Relaxed structures from a DFT study of N2 adsorbed on Rh(111) precovered with 11.9 F per nm²

They can include metastable forms and reference structures, such as a clean host or a free molecule. Learned potentials proposed many of the starting structures, and made any amorphous part.

A slab (F12N2Rh64), relaxed in rev-vdW-DF2 with the first 32 atoms held:
78
Lattice="10.7803 0 0 -5.3901 9.336 0 0 0 22.5" pbc="T T F"
Rh 0 1.556 6
Rh 2.695 1.556 6
Rh 5.39 1.556 6
Rh 8.085 1.556 6
Rh -1.347 3.89 6
Rh 1.347 3.89 6
Rh 4.043 3.89 6
Rh 6.738 3.89 6
Rh -2.695 6.224 6
Rh 0 6.224 6
Rh 2.695 6.224 6
Rh 5.39 6.224 6
Rh -4.043 8.558 6
Rh -1.348 8.558 6
Rh 1.348 8.558 6
Rh 4.043 8.558 6
Rh 1.347 0.778 8.2
Rh 4.043 0.778 8.2
Rh 6.738 0.778 8.2
Rh 9.433 0.778 8.2
Rh 0 3.112 8.2
Rh 2.695 3.112 8.2
Rh 5.39 3.112 8.2
Rh 8.085 3.112 8.2
Rh -1.347 5.446 8.2
Rh 1.347 5.446 8.2
Rh 4.043 5.446 8.2
Rh 6.738 5.446 8.2
Rh -2.695 7.78 8.2
Rh 0 7.78 8.2
Rh 2.695 7.78 8.2
Rh 5.39 7.78 8.2
Rh 5.386 4.673 10.34
Rh 5.384 0.006 10.425
Rh 8.101 0.016 10.429
Rh 1.353 2.337 10.397
Rh 4.047 2.343 10.409
Rh -1.353 2.35 10.407
Rh 6.736 2.358 10.358
Rh -0.008 4.664 10.416
Rh 2.702 4.67 10.414
Rh 8.076 4.678 10.364
Rh -1.368 6.993 10.353
Rh 1.343 6.992 10.428
Rh 4.052 6.997 10.356
Rh 6.728 6.996 10.357
Rh -5.385 9.333 10.407
Rh -2.705 9.33 10.406
Rh 2.693 1.558 12.544
Rh 5.361 1.556 12.541
Rh 8.128 1.578 12.542
Rh 1.354 3.878 12.546
Rh 4.012 3.865 12.55
Rh 6.733 3.898 12.482
Rh -2.697 6.227 12.484
Rh 2.678 6.198 12.541
Rh 5.389 6.222 12.486
Rh -4.054 8.596 12.543
Rh -1.367 8.587 12.534
Rh 1.357 8.564 12.488
Rh 4.082 8.59 12.541
Rh 0.024 1.57 12.632
Rh -1.322 3.866 12.555
Rh 0.011 6.186 12.554
F 6.733 0.795 14.078
F 5.165 2.959 14.118
F -1.056 5.288 14.138
F 3.869 5.363 14.1
F 6.748 5.405 14.07
F -0.012 7.761 14.069
F 2.711 7.761 14.077
F -2.672 7.966 14.1
F 8.417 2.888 14.175
F 5.377 8.181 14.17
F 2.784 1.464 14.451
F 1.39 3.992 14.452
N -0.004 1.563 14.644
N -0.036 1.547 15.749

A slab (F12N2Rh64), relaxed in rev-vdW-DF2 with the first 32 atoms held:
78
Lattice="10.7803 0 0 -5.3901 9.336 0 0 0 22.5" pbc="T T F"
Rh 0 1.556 6
Rh 2.695 1.556 6
Rh 5.39 1.556 6
Rh 8.085 1.556 6
Rh -1.347 3.89 6
Rh 1.347 3.89 6
Rh 4.043 3.89 6
Rh 6.738 3.89 6
Rh -2.695 6.224 6
Rh 0 6.224 6
Rh 2.695 6.224 6
Rh 5.39 6.224 6
Rh -4.043 8.558 6
Rh -1.348 8.558 6
Rh 1.348 8.558 6
Rh 4.043 8.558 6
Rh 1.347 0.778 8.2
Rh 4.043 0.778 8.2
Rh 6.738 0.778 8.2
Rh 9.433 0.778 8.2
Rh 0 3.112 8.2
Rh 2.695 3.112 8.2
Rh 5.39 3.112 8.2
Rh 8.085 3.112 8.2
Rh -1.347 5.446 8.2
Rh 1.347 5.446 8.2
Rh 4.043 5.446 8.2
Rh 6.738 5.446 8.2
Rh -2.695 7.78 8.2
Rh 0 7.78 8.2
Rh 2.695 7.78 8.2
Rh 5.39 7.78 8.2
Rh 5.384 4.67 10.342
Rh 2.685 0.025 10.391
Rh 5.396 0.022 10.387
Rh 8.096 0.009 10.402
Rh 10.77 0.001 10.396
Rh 1.347 2.337 10.403
Rh 6.732 2.338 10.414
Rh 9.425 2.327 10.397
Rh 4.041 2.353 10.361
Rh 0.015 4.648 10.394
Rh 2.706 4.664 10.36
Rh 8.074 4.656 10.391
Rh -1.345 7.004 10.412
Rh 1.367 7 10.389
Rh 4.04 7.001 10.415
Rh 6.721 7.001 10.393
Rh 5.41 1.53 12.53
Rh 2.654 1.552 12.532
Rh 8.084 1.553 12.55
Rh -1.348 3.881 12.525
Rh 1.321 3.854 12.537
Rh 4.041 3.895 12.501
Rh 6.768 3.879 12.53
Rh -2.659 6.242 12.535
Rh -0.026 6.234 12.525
Rh 2.679 6.264 12.537
Rh 5.398 6.261 12.533
Rh -1.35 8.534 12.528
Rh -4.046 8.563 12.524
Rh 1.349 8.561 12.525
Rh -0.022 1.544 12.633
Rh 4.042 8.565 12.553
F 4.068 0.664 14.073
F 5.453 3.066 14.072
F 1.263 5.525 14.074
F 4.029 5.543 14.072
F 6.821 5.514 14.068
F -1.363 6.988 14.145
F 2.369 2.919 14.156
F 7.938 1.641 14.44
F -1.332 4.067 14.423
F 4.036 8.412 14.444
F -3.886 8.506 14.423
F 1.169 8.464 14.411
N -0.016 1.561 14.644
N 0.004 1.576 15.748

A slab (F12N2Rh64), relaxed in rev-vdW-DF2 with the first 32 atoms held:
78
Lattice="10.7803 0 0 -5.3901 9.336 0 0 0 22.5" pbc="T T F"
Rh 0 1.556 6
Rh 2.695 1.556 6
Rh 5.39 1.556 6
Rh 8.085 1.556 6
Rh -1.347 3.89 6
Rh 1.347 3.89 6
Rh 4.043 3.89 6
Rh 6.738 3.89 6
Rh -2.695 6.224 6
Rh 0 6.224 6
Rh 2.695 6.224 6
Rh 5.39 6.224 6
Rh -4.043 8.558 6
Rh -1.348 8.558 6
Rh 1.348 8.558 6
Rh 4.043 8.558 6
Rh 1.347 0.778 8.2
Rh 4.043 0.778 8.2
Rh 6.738 0.778 8.2
Rh 9.433 0.778 8.2
Rh 0 3.112 8.2
Rh 2.695 3.112 8.2
Rh 5.39 3.112 8.2
Rh 8.085 3.112 8.2
Rh -1.347 5.446 8.2
Rh 1.347 5.446 8.2
Rh 4.043 5.446 8.2
Rh 6.738 5.446 8.2
Rh -2.695 7.78 8.2
Rh 0 7.78 8.2
Rh 2.695 7.78 8.2
Rh 5.39 7.78 8.2
Rh 5.385 4.668 10.343
Rh 2.679 0.027 10.38
Rh 5.403 0.023 10.377
Rh 8.098 0.007 10.403
Rh 10.767 0 10.397
Rh 1.342 2.339 10.399
Rh 6.732 2.338 10.417
Rh 9.422 2.329 10.398
Rh 4.041 2.352 10.361
Rh 0.013 4.65 10.399
Rh 2.704 4.662 10.361
Rh 8.073 4.656 10.396
Rh -1.346 7.003 10.412
Rh 1.362 6.995 10.395
Rh 4.04 6.999 10.416
Rh 6.726 6.998 10.399
Rh 2.656 1.547 12.521
Rh 5.407 1.519 12.534
Rh 1.324 3.846 12.542
Rh -1.348 3.881 12.526
Rh 4.042 3.891 12.502
Rh 6.766 3.876 12.535
Rh -0.034 6.254 12.544
Rh 2.679 6.261 12.534
Rh 5.4 6.261 12.531
Rh -4.044 8.566 12.525
Rh -1.353 8.565 12.499
Rh 1.351 8.559 12.525
Rh -0.021 1.544 12.633
Rh 8.084 1.553 12.552
Rh -2.654 6.267 12.551
Rh 4.044 8.564 12.553
F 4.118 0.607 14.092
F 5.449 3.064 14.073
F 1.275 5.496 14.066
F 4.031 5.543 14.07
F 6.816 5.501 14.064
F 2.388 2.897 14.155
F -1.342 6.778 14.165
F 7.937 1.626 14.442
F -1.337 4.009 14.425
F 1.182 8.443 14.412
F 4.042 8.409 14.444
F -3.873 8.506 14.425
N -0.008 1.552 14.644
N 0.016 1.562 15.748

A slab (F12N2Rh64), relaxed in rev-vdW-DF2 with the first 32 atoms held:
78
Lattice="10.7803 0 0 -5.3901 9.336 0 0 0 22.5" pbc="T T F"
Rh 0 1.556 6
Rh 2.695 1.556 6
Rh 5.39 1.556 6
Rh 8.085 1.556 6
Rh -1.347 3.89 6
Rh 1.347 3.89 6
Rh 4.043 3.89 6
Rh 6.738 3.89 6
Rh -2.695 6.224 6
Rh 0 6.224 6
Rh 2.695 6.224 6
Rh 5.39 6.224 6
Rh -4.043 8.558 6
Rh -1.348 8.558 6
Rh 1.348 8.558 6
Rh 4.043 8.558 6
Rh 1.347 0.778 8.2
Rh 4.043 0.778 8.2
Rh 6.738 0.778 8.2
Rh 9.433 0.778 8.2
Rh 0 3.112 8.2
Rh 2.695 3.112 8.2
Rh 5.39 3.112 8.2
Rh 8.085 3.112 8.2
Rh -1.347 5.446 8.2
Rh 1.347 5.446 8.2
Rh 4.043 5.446 8.2
Rh 6.738 5.446 8.2
Rh -2.695 7.78 8.2
Rh 0 7.78 8.2
Rh 2.695 7.78 8.2
Rh 5.39 7.78 8.2
Rh 5.386 4.671 10.339
Rh 0.009 0.002 10.399
Rh 2.684 0.007 10.398
Rh 5.384 0.021 10.389
Rh 8.092 0.028 10.394
Rh 1.351 2.325 10.399
Rh 4.043 2.338 10.416
Rh 9.428 2.337 10.4
Rh 6.733 2.355 10.361
Rh -0.019 4.649 10.393
Rh 2.702 4.655 10.392
Rh 8.066 4.663 10.361
Rh -1.369 6.997 10.389
Rh 1.345 7.005 10.412
Rh 4.058 7.004 10.392
Rh 6.735 7.001 10.416
Rh 5.369 1.527 12.53
Rh 8.125 1.56 12.532
Rh -1.329 3.857 12.53
Rh 1.343 3.88 12.526
Rh 4.002 3.879 12.537
Rh 6.726 3.898 12.501
Rh 0.028 6.228 12.53
Rh 2.664 6.243 12.527
Rh -2.679 6.259 12.531
Rh 5.38 6.268 12.538
Rh 1.358 8.531 12.533
Rh -1.346 8.558 12.525
Rh 4.049 8.57 12.526
Rh 0.021 1.546 12.632
Rh 2.693 1.549 12.553
Rh -4.037 8.566 12.553
F 6.693 0.666 14.072
F 5.32 3.061 14.07
F -1.272 5.55 14.075
F 3.947 5.502 14.073
F 6.746 5.538 14.071
F 1.35 7.012 14.144
F 8.418 2.924 14.16
F 2.824 1.643 14.444
F 1.307 4.067 14.424
F -4.053 8.407 14.444
F -1.193 8.471 14.412
F 3.871 8.509 14.424
N 0.001 1.558 14.645
N -0.017 1.569 15.749
